Relaxed crystal structures

Ce3CoC4 (P-1), relaxed in r2SCAN:
{"group": "P-1", "cell": {"a": 3.805, "b": 4.072, "c": 8.211, "alpha": 95.27, "beta": 94.79, "gamma": 93.5}, "sites": [["Ce", "1a", 0, 0, 0], ["Ce", "2i", 0.2011, 0.7362, 0.3501], ["Co", "1e", 0.5, 0.5, 0], ["C", "2i", 0.2876, 0.762, 0.6583], ["C", "2i", 0.4023, 0.6602, 0.804]]}

Ce3CoC4 (Immm), relaxed in r2SCAN:
{"group": "Immm", "cell": {"a": 3.871, "b": 4.675, "c": 12.825}, "sites": [["Ce", "2b", 0.5, 0, 0], ["Ce", "4i", 0, 0, 0.3232], ["Co", "2d", 0, 0.5, 0], ["C", "8l", 0, 0.1512, 0.1254]]}

Sc3AlC4 (Cm), relaxed in r2SCAN:
{"group": "Cm", "cell": {"a": 13.146, "b": 3.247, "c": 10.928, "beta": 118.21}, "sites": [["Sc", "2a", 0.996, 0, 0.347], ["Sc", "2a", 0.4923, 0, 0.592], ["Sc", "2a", 0.0689, 0, 0.127], ["Sc", "2a", 0.1671, 0, 0.9158], ["Sc", "2a", 0.24, 0, 0.4484], ["Sc", "2a", 0.4351, 0, 0.8501], ["Al", "2a", 0.7137, 0, 0.6549], ["Al", "2a", 0.7611, 0, 0.2403], ["C", "2a", 0.1143, 0, 0.573], ["C", "2a", 0.3638, 0, 0.3362], ["C", "2a", 0.8688, 0, 0.6427], ["C", "2a", 0.7892, 0, -0.1394], ["C", "2a", 0.6321, 0, 0.0325], ["C", "2a", 0.4849, 0.5, 0.7445], ["C", "2a", 0.6281, 0, 0.308], ["C", "2a", 0.3829, -0.5, -0.0223]]}

HfTi3C4 (R-3m), relaxed in r2SCAN:
{"group": "R-3m", "cell": {"a": 3.125, "c": 30.486}, "sites": [["Hf", "3a", 0, 0, 0], ["Ti", "3b", 0, 0, 0.5], ["Ti", "6c", 0, 0, 0.2477], ["C", "6c", 0, 0, 0.3783], ["C", "6c", 0, 0, 0.1261]]}

Sc3AlC4 (Immm), relaxed in PBEsol:
{"group": "Immm", "cell": {"a": 3.417, "b": 4.423, "c": 11.977}, "sites": [["Sc", "2a", 0, 0, 0], ["Sc", "4j", 0.5, 0, 0.3103], ["Al", "2c", 0.5, 0.5, 0], ["C", "8l", 0, 0.3358, 0.3733]]}
